Relaxed structures: amorphous SiO2/HfO2 with an oxide layer of 50% Ce and 50% La

Each slab has the added oxide between SiO2 below and HfO2 above. Learned potentials melted, quenched and relaxed it. DFT then relaxed only its middle, for up to 12 steps.

A slab (Ce4Hf24La4O110Si24), relaxed in r2SCAN:
166
Lattice="10.5 0 0 0 10.5 0 0 0 30" pbc="T T F"
O 7.487 4.775 5.429
O 4.785 4.361 5.538
O 6.222 2.207 5.701
O 2.153 3.563 5.898
O 9.976 4.324 5.862
O 9.567 6.902 5.894
Si 6.265 3.812 5.987
O 1.538 8.068 6.114
O 0.274 1.742 6.188
Si 8.825 5.439 6.192
O 9.984 9.557 6.283
O 6.051 10.086 6.261
O 8.296 1.01 6.355
Si 0.625 3.317 6.432
Si 3.409 4.463 6.421
O 2.889 5.972 6.443
O 4.306 8.141 6.518
Si 10.488 8.053 6.632
Si 6.728 1.001 6.685
Si 9.77 0.587 6.776
Si 2.859 7.511 6.883
Si 5.507 8.925 7.264
O 6.395 3.799 7.608
O 8.242 5.737 7.678
O 6.797 7.999 7.702
O 0.604 3.731 7.987
O 3.838 4.085 7.955
O 6.477 1.127 8.313
O 0.049 7.833 8.284
O 9.853 0.628 8.382
Si 7.15 6.618 8.495
O 2.609 7.785 8.466
Si 5.287 4.387 8.617
O 4.895 9.647 8.583
O 5.663 5.964 8.683
Si 1.292 7.343 9.202
O 1.633 5.785 9.278
Si 5.498 0.413 9.402
Si 0.79 4.452 9.384
Si 9.777 0.593 10.016
O 4.159 1.181 9.965
O 9.873 4.94 9.95
O 7.742 6.617 9.99
O 5.327 3.875 10.165
O 1.658 3.476 10.309
O 0.824 0.914 10.457
O 8.865 1.79 10.643
O 1.149 7.995 10.638
O 9.484 9.576 10.638
O 6.379 0.115 10.771
Si 8.794 5.729 10.851
Si 1.169 2.272 11.242
Si 3.698 0.917 11.509
O 8.077 4.396 11.532
Si 10.295 8.385 11.455
O 9.504 6.952 11.689
O 3.486 9.914 11.903
O 2.518 1.899 12.102
O 10.481 2.825 12.133
Si 8.812 2.886 12.067
Si 6.424 0.768 12.275
Ce 5.231 4.012 12.348
O 4.96 1.55 12.406
O 7.379 2.04 12.547
O 3.826 5.436 12.714
O 6.388 7.683 12.849
O 0.467 8.936 12.801
La 4.006 7.959 12.916
O 6.375 10.192 13.496
O 8.937 3.566 13.658
Si 7.155 8.693 13.826
O 8.706 9.145 13.777
O 2.111 6.976 13.92
O 6.425 4.557 14.137
Si 10.25 9.582 14.111
O 0.12 0.624 14.176
O 3.916 3.408 14.49
O 1.201 3.858 14.472
Hf 2.748 5.095 14.457
Si 7.958 4.41 14.61
La 2.067 1.703 14.736
O 8.77 5.703 15.145
O 3.532 8.917 15.172
O 6.813 8.316 15.376
O 0.373 8.91 15.468
Hf 1.939 7.741 15.771
Hf 10.264 4.185 15.921
O 8.011 3.52 15.991
O 3.616 6.091 15.952
La 5.695 2.929 16.107
O 0.933 5.839 16.155
Ce 5.362 9.745 16.265
O 6.843 0.769 16.485
O 3.964 1.144 16.492
O 0.526 2.37 16.455
La 7.617 6.619 17.205
O 5.544 7.83 17.726
O 5.766 4.835 17.914
O 9.588 4.753 17.91
O 2.078 7.55 17.886
Ce 0.336 0.759 17.954
O 9.548 7.46 18.006
Ce 4.035 6.24 18.128
O 2.321 10.108 18.093
O 8.949 10.056 18.149
O 5.65 2.233 18.294
O 2.242 4.89 18.257
Hf 0.548 6.162 18.449
O 5.551 10.267 18.456
Hf 7.425 0.965 18.595
O 9.265 2.087 18.592
Hf 3.806 1.06 18.672
O 1.924 2.064 18.815
O 7.441 7.702 19.576
Hf 5.757 3.699 19.724
Hf 9.018 3.759 19.723
Hf 5.739 8.734 19.744
Hf 9.218 8.704 19.671
Hf 2.185 8.834 19.711
Hf 2.371 3.702 19.829
O 3.943 7.722 19.841
O 7.385 2.467 20.027
O 0.551 7.535 20.006
O 4.027 2.518 20.071
O 7.484 4.967 20.142
O 0.428 10.135 20.079
O 0.421 4.713 20.158
O 4.04 4.993 20.176
O 3.791 10.247 20.249
O 7.429 10.187 20.219
O 2.195 3.784 21.859
O 5.698 3.781 21.857
O 9.193 3.783 21.856
O 2.2 9.034 21.863
O 5.693 9.032 21.857
O 9.194 9.032 21.859
O 2.195 1.062 22.055
O 5.693 1.06 22.056
O 9.195 1.059 22.053
O 2.196 6.312 22.053
O 5.696 6.309 22.051
O 9.196 6.311 22.054
Hf 0.445 5.199 22.341
Hf 3.945 5.197 22.34
Hf 7.444 5.197 22.34
Hf 0.445 10.448 22.344
Hf 3.944 10.447 22.345
Hf 7.443 10.447 22.341
Hf 2.195 2.534 23.443
Hf 5.695 2.535 23.444
Hf 9.194 2.535 23.441
Hf 2.197 7.783 23.445
Hf 5.696 7.784 23.441
Hf 9.196 7.784 23.444
O 0.442 3.831 23.815
O 3.946 3.829 23.815
O 7.445 3.831 23.817
O 0.444 9.08 23.819
O 3.948 9.079 23.821
O 7.442 9.08 23.816
O 0.444 1.389 23.868
O 3.943 1.388 23.87
O 7.445 1.389 23.866
O 0.446 6.638 23.868
O 3.947 6.636 23.866
O 7.446 6.638 23.865

A slab (Ce4Hf24La4O110Si24), relaxed in r2SCAN:
166
Lattice="10.5 0 0 0 10.5 0 0 0 29" pbc="T T F"
O 8.751 1.072 5.05
O 0.899 1.515 5.167
O 9.747 3.645 5.258
O 7.981 8.925 5.328
O 6.188 0.344 5.528
O 9.071 6.394 5.534
O 3.649 1.097 5.582
Si 9.928 2.061 5.638
Si 7.746 10.481 5.767
O 7.373 4.471 5.907
Si 8.949 4.845 6.039
Si 2.13 1.106 6.165
Si 8.864 7.868 6.209
O 10.311 8.581 6.288
Si 5.07 1.144 6.38
O 5.533 2.681 6.546
O 1.906 10.106 6.742
Si 6.373 3.944 7.057
O 9.815 1.931 7.267
O 2.064 2.247 7.299
O 8.029 0.079 7.373
O 5.334 5.141 7.398
Si 0.784 9.171 7.425
O 9.45 4.824 7.596
O 8.181 7.773 7.694
O 4.922 0.519 7.88
O 1.421 7.861 8.111
Si 9.256 0.728 8.206
O 7.304 3.575 8.351
O 10.433 10.126 8.437
O 3.167 4.187 8.547
Si 4.35 5.271 8.666
O 3.718 6.763 8.746
Si 2.384 2.801 8.762
Si 8.467 4.601 8.868
Si 7.542 7.502 9.136
O 7.605 5.902 9.234
O 6.024 8.078 9.229
Si 2.483 7.723 9.294
O 3.413 9.069 9.304
Si 4.756 1.008 9.428
O 3.295 1.7 9.566
O 1.095 3.129 9.638
O 8.885 1.253 9.658
O 5.835 2.085 9.989
O 5.159 5.018 10.042
Si 4.811 8.752 10.05
O 9.32 4.23 10.176
O 5.173 10.283 10.45
O 8.301 8.075 10.453
O 1.714 7.609 10.681
Si 0.167 3.631 10.851
Si 9.267 1.106 11.232
O 4.464 7.926 11.418
Si 6.317 2.169 11.527
Si 5.795 5.144 11.508
O 10.267 2.314 11.689
O 9.898 10.238 11.711
O 0.955 4.703 11.79
O 6.818 6.348 11.753
O 7.8 1.513 11.878
O 6.51 3.749 11.891
Si 7.775 7.649 11.955
O 4.564 5.48 12.521
Ce 0.968 8.876 12.502
O 5.412 1.528 12.671
Si 4.032 7.017 12.692
O 7.042 8.849 12.702
O 9.042 7.034 12.791
O 2.43 6.669 13.018
Si 1.492 5.305 13.197
O 2.741 9.698 13.205
O 8.964 4.239 13.427
Ce 5.297 9.981 13.534
Si 9.161 5.782 13.872
O 4.607 7.689 14.019
Ce 7.855 2.437 14.236
O 2.212 4.287 14.199
O 0.284 5.884 14.151
O 0.346 9.203 14.461
O 7.198 0.555 14.846
O 9.897 1.601 14.767
O 8.276 6.009 15.182
O 4.539 0.092 15.3
O 6.241 3.399 15.422
Ce 0.5 3.234 15.573
La 3.632 5.94 15.595
La 2.295 10.075 15.662
La 9.079 9.946 15.92
O 2.079 2.107 16.202
O 8.825 3.375 16.306
O 2.61 7.879 16.373
Hf 7.226 4.83 16.455
O 5.656 6.161 16.561
La 5.516 1.514 17.122
O 7.905 8.395 17.062
O 7.809 0.793 17.759
O 2.989 5.594 17.755
O 0.228 8.794 17.757
O 3.317 0.444 17.862
O 0.19 0.977 17.913
O 0.457 3.478 17.879
Hf 5.975 7.739 17.942
O 7.722 6.029 18.038
O 0.248 6.267 18.132
O 5.701 9.751 18.057
O 7.072 3.473 18.205
Hf 1.998 7.432 18.25
Hf 9.076 2.315 18.307
O 4.015 3.093 18.346
Hf 2.161 2.18 18.373
Hf 9.128 7.55 18.492
O 4.101 7.958 18.771
Hf 3.673 4.788 19.477
O 7.016 8.109 19.521
Hf 3.894 9.9 19.474
Hf 0.355 10.141 19.487
Hf 7.343 10.143 19.532
Hf 0.386 4.828 19.577
O 2.004 8.951 19.622
Hf 7.455 4.86 19.651
O 9.168 3.674 19.767
O 5.546 5.611 19.845
O 9.208 9.043 19.81
O 2.015 3.614 19.857
O 2.039 0.941 20.02
O 9.026 1.023 20.008
O 5.579 0.67 20.055
O 2.076 6.157 20.05
O 9.108 6.163 20.108
O 0.335 4.947 21.706
O 3.827 4.939 21.703
O 7.328 4.941 21.701
O 0.327 10.196 21.701
O 3.829 10.191 21.698
O 7.332 10.19 21.699
O 0.33 2.224 21.892
O 3.83 2.217 21.895
O 7.332 2.217 21.895
O 0.332 7.473 21.895
O 3.83 7.466 21.897
O 7.332 7.467 21.895
Hf 2.078 1.106 22.181
Hf 5.579 1.104 22.182
Hf 9.082 1.105 22.184
Hf 2.08 6.354 22.189
Hf 5.58 6.353 22.186
Hf 9.082 6.356 22.185
Hf 0.331 3.69 23.287
Hf 3.829 3.689 23.286
Hf 7.331 3.688 23.284
Hf 0.331 8.942 23.285
Hf 3.831 8.94 23.283
Hf 7.332 8.94 23.284
O 2.078 2.54 23.71
O 5.581 2.54 23.709
O 9.082 2.541 23.712
O 2.08 4.983 23.666
O 5.579 4.982 23.659
O 9.078 4.982 23.656
O 2.08 7.794 23.713
O 5.581 7.792 23.709
O 9.082 7.791 23.712
O 2.079 10.235 23.653
O 5.58 10.232 23.655
O 9.079 10.233 23.659

A slab (Ce4Hf24La4O110Si24), relaxed in r2SCAN:
166
Lattice="10.5 0 0 0 10.5 0 0 0 30" pbc="T T F"
O 8.5 3.417 5.086
O 6.526 1.433 5.605
Si 7.221 2.867 6.006
O 3.839 0.305 6.174
O 5.876 3.805 6.219
Si 9.366 3.855 6.476
Si 5.399 0.698 6.571
O 9.153 5.465 6.628
O 0.466 3.497 6.696
O 6.089 9.77 6.839
O 1.533 9.385 7.026
Si 2.679 0.043 7.322
O 3.312 3.668 7.319
O 8.234 2.994 7.358
O 7.688 7.738 7.416
Si 4.943 3.433 7.53
O 1.906 1.447 7.554
Si 1.785 3.06 7.621
Si 8.811 6.591 7.749
O 5.182 1.82 7.761
O 10.291 7.312 7.941
Si 6.584 8.789 8.006
Si 1.046 8.331 8.204
O 2.461 7.602 8.648
O 5.242 8.067 8.629
O 5.672 4.279 8.709
O 3.459 9.999 8.668
O 8.081 5.749 8.947
O 1.367 3.552 9.117
O 7.314 9.8 9.055
Si 3.756 8.474 9.2
O 0.505 9.265 9.418
Si 6.759 5.033 9.642
O 8.125 1.548 9.881
O 0.496 1.253 10.03
Si 7.845 0.037 10.393
Si 0.724 2.796 10.392
O 9.803 3.509 10.63
O 7.273 3.901 10.636
Si 0.323 10.272 10.624
O 5.94 6.005 10.666
Si 8.382 2.802 10.845
O 3.718 8.622 10.814
O 9.269 10.046 11.083
O 6.713 0.045 11.55
O 1.513 10.05 11.713
O 1.539 2.799 11.783
O 7.158 7.854 12.004
Si 2.806 9.11 12.092
Si 6.297 6.503 12.166
O 8.299 2.267 12.38
O 1.341 5.233 12.517
O 2.081 7.763 12.615
O 5.65 2.695 12.914
O 7.16 5.4 13.025
Si 1.62 3.734 13.099
O 5.052 6.918 13.148
O 3.766 9.748 13.228
Ce 6.338 9.33 13.252
Si 7.108 2.15 13.437
Si 1.448 6.562 13.419
O 3.151 3.531 13.599
O 10.42 6.93 13.941
Si 4.611 3.17 14.1
O 7.09 0.796 14.308
O 0.581 3.457 14.316
Si 6.921 4.839 14.517
O 7.479 3.298 14.603
O 8.232 8.565 14.581
O 5.259 4.633 14.704
O 2.378 6.169 14.683
Si 9.746 8.136 14.871
Hf 4.272 6.847 15.088
O 4.707 2.007 15.192
O 5.466 8.548 15.215
O 0.326 9.301 15.175
O 7.684 5.638 15.667
La 3.565 10.424 15.66
Ce 10.076 4.771 15.851
O 3.032 8.145 16.121
La 10.47 1.02 16.344
O 9.689 7.341 16.346
O 2.246 2.178 16.628
O 9.303 3.083 16.622
La 6.715 1.862 16.727
O 5.14 6.361 16.832
La 7.166 8.01 16.784
O 8.462 0.098 17.244
O 1.071 5.506 17.208
Ce 1.263 7.886 17.175
O 5.181 0.086 17.278
O 1.605 10.106 17.353
O 4.758 3.199 17.576
Si 3.251 2.622 17.769
Ce 5.047 5.303 18.712
O 7.072 6.557 18.85
O 3.301 1.36 18.892
O 2.77 3.768 18.892
O 2.972 6.53 18.898
O 10.357 1.199 18.977
O 6.971 3.946 19.048
O 6.79 1.231 19.087
O 10.151 6.514 19.11
O 10.373 9.137 19.083
O 6.797 9.168 19.056
O 10.168 3.988 19.221
O 3.289 9.265 19.236
Hf 8.564 0.039 19.298
Hf 5.073 10.46 19.322
Hf 1.344 5.284 19.372
Hf 1.534 10.471 19.424
Hf 8.525 5.253 19.59
O 5.032 6.719 20.506
Hf 6.731 2.631 20.612
Hf 10.295 2.563 20.628
Hf 3.264 7.785 20.605
Hf 6.766 7.839 20.61
Hf 3.286 2.651 20.701
Hf 10.232 7.86 20.68
O 4.965 1.427 20.798
O 1.578 1.466 20.842
O 8.554 1.496 20.777
O 1.47 6.711 20.883
O 4.948 3.958 20.951
O 8.469 6.682 21.023
O 8.533 9.243 21.013
O 1.54 4.013 21.093
O 1.479 9.235 21.091
O 5.094 9.192 21.071
O 8.462 3.974 21.159
O 3.26 8.083 22.746
O 3.258 2.831 22.755
O 6.755 2.835 22.758
O 10.261 2.839 22.754
O 6.76 8.086 22.751
O 10.259 8.088 22.755
O 3.261 0.11 22.949
O 6.761 0.114 22.944
O 10.261 0.115 22.941
O 3.259 5.357 22.942
O 6.761 5.361 22.945
O 10.258 5.365 22.952
Hf 1.506 4.246 23.237
Hf 5.009 4.242 23.236
Hf 8.51 4.249 23.239
Hf 1.51 9.497 23.233
Hf 5.011 9.496 23.233
Hf 8.511 9.498 23.233
Hf 3.26 1.58 24.34
Hf 6.761 1.58 24.339
Hf 10.261 1.582 24.335
Hf 3.261 6.83 24.33
Hf 6.761 6.833 24.334
Hf 10.26 6.835 24.34
O 1.506 2.874 24.712
O 5.005 2.875 24.715
O 8.512 2.874 24.709
O 1.512 8.126 24.706
O 5.009 8.125 24.704
O 8.509 8.127 24.707
O 1.509 0.432 24.762
O 5.013 0.433 24.761
O 8.511 0.432 24.761
O 1.512 5.684 24.763
O 5.01 5.684 24.757
O 8.508 5.685 24.768

A slab (Ce4Hf24La4O110Si24), relaxed in r2SCAN:
166
Lattice="10.5 0 0 0 10.5 0 0 0 29" pbc="T T F"
O 1.021 2.878 5.139
O 8.848 3.365 5.119
O 9.662 0.844 5.27
O 3.728 3.622 5.305
O 1.872 5.429 5.326
O 8.555 5.945 5.349
O 8.934 8.699 5.267
O 5.6 1.878 5.607
O 6.349 4.383 5.601
Si 10.038 2.383 5.659
Si 2.183 3.877 5.735
Si 7.954 4.515 5.865
O 3.03 7.819 5.954
Si 8.817 10.15 6.002
Si 5.149 3.364 6.053
Si 9.135 7.288 6.068
O 4.617 9.996 6.122
O 7.244 10.468 6.118
O 0.26 7.228 6.246
Si 1.817 6.752 6.281
Si 5.798 0.552 6.498
Si 4.233 8.568 6.788
O 5.679 7.827 6.983
O 10.024 2.492 7.287
O 2.139 3.711 7.356
O 8.223 7.359 7.427
O 8.171 4.303 7.481
O 9.385 9.998 7.503
O 4.959 3.397 7.681
O 2.187 6.271 7.793
O 5.723 0.973 8.08
Si 9.48 3.697 8.229
Si 6.803 7.678 8.152
O 0.044 4.913 8.332
O 3.749 8.803 8.302
O 1.15 9.013 8.3
Si 1.66 4.864 8.388
Si 10.202 9.527 8.784
Si 5.281 2.336 8.887
O 6.823 9.092 8.887
O 6.425 6.494 9.155
Si 2.474 8.834 9.304
O 10.482 0.444 9.598
O 9.187 2.863 9.61
O 6.285 3.218 9.827
O 2.442 4.821 9.821
O 4.135 1.825 9.939
O 9.264 8.702 9.878
O 7.929 0.415 10.15
Si 9.28 1.354 10.224
Si 7.732 9.28 10.2
O 2.844 10.129 10.29
O 1.993 7.821 10.437
Si 6.079 6.744 10.71
O 4.451 6.67 10.865
Si 3.846 0.677 11.057
Si 3.364 5.395 11.061
O 6.987 8.082 11.175
Si 6.02 3.924 11.279
O 4.412 4.19 11.444
O 6.699 5.451 11.491
O 5.269 0.014 11.566
O 9.61 1.455 11.798
O 2.393 5.606 12.321
La 1.435 9.143 12.285
O 3.025 0.978 12.432
O 6.64 3.002 12.39
O 7.678 10.224 12.626
O 10.497 6.875 12.812
Si 9.019 0.584 13.029
Si 6.063 10.324 13.005
Si 1.417 6.337 13.412
O 10.157 10.082 13.582
O 5.681 8.919 13.708
La 8.317 6.728 13.77
O 2.131 7.739 13.907
O 5.774 1.049 14.042
O 8.349 4.502 14.022
O 8.655 1.603 14.196
Hf 7.078 2.872 14.343
La 3.455 1.771 14.616
O 1.233 5.35 14.685
O 5.161 3.577 14.946
O 0.737 2.327 15.293
O 6.496 6.597 15.63
Ce 9.999 4.174 15.674
O 3.858 6.662 15.739
Ce 4.862 8.611 15.725
O 3.477 10.335 15.739
O 9.386 6.417 15.81
Ce 10.116 0.461 15.94
Hf 5.101 5.162 16.114
O 8.272 10.161 16.118
O 7.948 3.143 16.159
La 1.66 6.973 16.623
O 1.025 9.341 16.788
O 1.041 4.595 17.465
O 6.231 8.708 17.488
Ce 7.781 6.708 17.606
O 3.811 4.656 17.654
O 6.361 4.792 17.661
O 3.569 8.519 17.748
O 1.208 1.509 17.805
O 3.705 1.588 17.812
O 6.48 1.415 17.867
O 9.067 1.392 17.891
O 8.995 4.76 17.885
Hf 2.489 10.311 17.935
O 8.926 8.517 17.977
Hf 7.629 10.219 18.14
Hf 7.638 3.103 18.203
Hf 2.375 3.195 18.254
O 0.844 6.835 18.885
O 6.179 6.747 19.239
Hf 10.362 5.021 19.331
Hf 4.922 8.389 19.334
Hf 5.069 1.423 19.379
Hf 10.369 1.425 19.436
Hf 4.995 5.008 19.397
Hf 10.251 8.43 19.449
O 0.971 10.068 19.397
O 6.14 3.226 19.62
O 6.14 10.111 19.603
O 0.96 3.251 19.688
O 8.927 3.105 19.832
O 9.005 6.629 19.844
O 3.624 10.241 19.753
O 3.627 3.241 19.863
O 3.761 6.653 19.885
O 8.916 10.247 19.851
O 4.831 1.439 21.508
O 10.078 1.437 21.488
O 4.829 4.938 21.507
O 10.079 4.931 21.492
O 4.832 8.433 21.506
O 10.079 8.437 21.49
O 2.303 1.435 21.695
O 7.55 1.433 21.692
O 2.305 4.932 21.698
O 7.55 4.934 21.686
O 2.306 8.437 21.697
O 7.551 8.432 21.683
Hf 3.421 3.183 21.993
Hf 8.668 3.184 21.97
Hf 3.422 6.685 21.991
Hf 8.669 6.683 21.97
Hf 3.42 10.186 21.99
Hf 8.667 10.183 21.969
Hf 0.827 1.433 23.078
Hf 6.086 1.432 23.09
Hf 0.831 4.931 23.08
Hf 6.087 4.933 23.087
Hf 0.83 8.434 23.078
Hf 6.088 8.431 23.085
O 10.036 3.183 23.445
O 10.037 6.684 23.445
O 10.035 10.189 23.444
O 1.978 3.181 23.515
O 4.792 3.187 23.467
O 7.234 3.184 23.503
O 1.977 6.683 23.507
O 4.791 6.685 23.466
O 7.235 6.683 23.501
O 1.976 10.184 23.511
O 4.79 10.186 23.462
O 7.234 10.178 23.503

A slab (Ce4Hf24La4O110Si24), relaxed in r2SCAN:
166
Lattice="10.5 0 0 0 10.5 0 0 0 30" pbc="T T F"
O 0.058 4.29 5.421
O 0.013 8.662 5.413
O 9.067 2.102 5.53
O 8.322 10.027 5.492
O 1.52 6.485 5.664
O 8.272 7.332 5.687
O 6.614 1.457 5.811
O 2.605 4.09 5.786
O 2.578 8.879 5.753
O 8.034 4.657 5.883
Si 9.26 3.594 6.09
Si 1.286 8.006 6.141
Si 9.034 8.709 6.063
Si 8.101 0.973 6.166
Si 1.323 4.971 6.161
O 4.821 10.1 6.176
O 4.25 2.17 6.27
O 4.728 7.453 6.307
O 4.949 4.838 6.609
Si 3.943 8.838 6.603
Si 5.319 1.043 6.666
Si 3.852 3.66 6.699
Si 8.076 6.075 6.69
Si 5.199 6.271 7.313
O 6.773 6.34 7.574
O 9.481 3.463 7.707
O 9.126 8.83 7.687
O 8.233 0.871 7.789
O 1.112 4.947 7.789
O 9.29 6.03 7.772
O 1.049 8.034 7.754
O 3.565 8.89 8.182
O 5.707 0.946 8.257
O 3.523 3.583 8.259
Si 10.117 4.784 8.411
Si 10.39 8.672 8.69
O 4.507 6.543 8.761
Si 7.152 0.854 9.008
O 1.491 1.993 9.036
O 0.459 10.113 9.135
Si 3.928 7.894 9.418
Si 2.718 2.993 9.523
O 7.471 2.076 10.04
O 9.885 4.819 9.973
O 9.981 7.888 10.031
Si 0.839 0.859 10.071
O 7.727 10.235 10.089
O 2.542 7.688 10.241
O 2.144 4.24 10.417
O 3.739 2.26 10.527
O 5.044 8.315 10.537
O 9.92 1.404 10.728
Si 8.395 0.987 10.949
O 5.034 0.203 11.31
O 1.696 0.583 11.382
Si 9.435 4.998 11.493
Si 9.787 7.994 11.636
Si 4.467 1.632 11.816
O 8.208 4.015 11.823
Si 2.341 7.646 11.839
Si 4.922 9.199 11.906
Si 1.979 4.602 11.975
O 9.103 6.519 11.989
O 5.674 2.732 12.124
O 0.334 4.69 12.295
O 2.559 6.1 12.325
O 0.816 7.943 12.298
O 9.045 9.234 12.293
O 7.94 1.368 12.466
Si 7.252 2.889 12.517
O 3.396 8.718 12.499
O 2.492 3.594 13.075
O 5.807 9.086 13.239
O 3.791 1.334 13.265
La 1.326 1.588 13.491
O 7.131 3.297 14.043
O 10.123 2.785 14.414
La 7.905 9.559 14.396
La 0.574 6.1 14.477
Ce 4.948 3.084 14.89
O 4.37 5.013 15.015
La 3.766 9.595 15.014
O 2.368 7.522 15.097
O 9.593 7.775 15.085
O 1.904 0.537 15.707
O 5.1 1.023 15.683
Ce 8.625 3.086 15.79
O 7.967 0.965 15.896
O 1.798 5.036 16.121
Hf 3.452 6.292 16.229
O 4.746 7.901 16.24
O 6.477 3.735 16.326
O 9.684 5.17 16.27
O 7.406 8.428 16.41
Hf 9.03 7.33 16.916
O 10.244 2.564 17.523
Ce 6.353 1.108 17.562
Hf 0.65 4.487 17.709
Ce 1.325 0.947 17.762
O 7.561 5.998 17.806
Hf 6.032 7.761 17.8
O 10.223 9.028 17.826
O 4.857 2.833 17.936
O 2.209 3.02 17.946
O 4.91 5.905 17.895
O 2.505 6.59 18.098
O 5.425 9.736 18.067
O 7.687 2.923 18.291
Hf 6.304 4.395 18.323
O 10.416 6.47 18.31
O 2.546 9.605 18.539
Hf 1.262 7.997 18.839
O 7.907 0.542 19.031
O 7.978 8.004 18.979
O 9.801 4.311 19.362
Hf 9.181 2.342 19.505
Hf 3.579 2.854 19.489
O 10.404 0.653 19.612
O 4.913 7.86 19.603
Hf 9.07 9.567 19.632
Hf 3.754 6.139 19.733
Hf 8.86 6.177 19.817
Hf 4.215 9.804 19.802
O 5.05 1.13 19.984
O 2.282 1.472 20.033
O 4.911 4.367 20.014
O 2.315 4.569 20.157
O 7.282 4.928 20.243
O 10.364 8.106 20.355
O 2.32 7.416 20.525
O 8.006 2.175 21.175
O 0.056 2.653 21.346
O 3 10.061 21.429
O 10.256 5.85 21.466
O 8.063 6.995 21.548
O 8.235 9.825 21.604
O 4.646 6.209 21.664
O 5.55 9.583 21.745
Hf 1.439 1.032 21.945
Hf 1.153 4.378 21.91
Hf 6.138 4.69 21.931
Hf 6.58 0.929 22.013
O 5.443 2.768 22.085
Hf 1.045 7.639 22.167
O 0.587 9.608 22.282
O 2.466 2.928 22.437
Hf 6.717 8.112 22.693
Hf 9.137 2.613 22.855
O 2.082 5.834 22.916
O 7.771 4.109 22.977
Hf 8.926 5.921 23.073
Hf 3.925 9.748 23.148
Hf 9.31 9.892 23.314
O 6.648 6.184 23.379
O 2.629 8.162 23.374
O 7.96 1.07 23.521
O 10.458 1.164 23.466
Hf 4.052 2.519 23.518
O 10.233 4.302 23.498
Hf 3.936 6.421 23.479
O 5.244 0.829 23.639
O 10.009 7.581 23.559
O 2.73 0.811 23.678
O 5.014 8.134 23.912
O 4.383 4.469 23.993
O 7.776 8.87 24.085
